Relaxed point defects in HfVSi (Pnma)

Each is one defect in a periodic cell, named by the atoms that it adds and removes. Nearby atoms may have rearranged, and its site needn't be the most stable one. Unless it was free, the lattice is the bulk crystal's, which may come from another functional.

One interstitial H atom (HHf8Si8V8), relaxed in r2SCAN with the lattice free:
25
Lattice="0 7.0074 0 6.7393 -3.5037 0.0144 -0.0171 3.5037 -8.0582" pbc="T T T"
V 2.539 2.657 -7.578
V 2.531 6.161 -7.589
Si 5.023 2.657 -6.977
Si 5.016 6.161 -6.952
Hf 0.316 4.413 -6.708
Hf 0.316 7.909 -6.708
Hf 3.688 0.892 -5.379
Hf 3.688 4.423 -5.379
Si 1.618 2.657 -5.138
Si 1.64 6.161 -5.124
V 5.9 -0.846 -4.484
V 5.899 2.657 -4.469
H 4.108 2.657 -4.448
V 0.858 4.405 -3.56
V 0.858 7.917 -3.56
Si 5.137 0.875 -2.885
Si 5.137 4.44 -2.885
Hf 3.076 2.657 -2.652
Hf 3.07 6.161 -2.679
Hf 6.464 -0.846 -1.323
Hf 6.438 2.657 -1.34
Si 1.75 0.896 -1.093
Si 1.75 4.418 -1.093
V 4.221 0.908 -0.453
V 4.221 4.407 -0.453
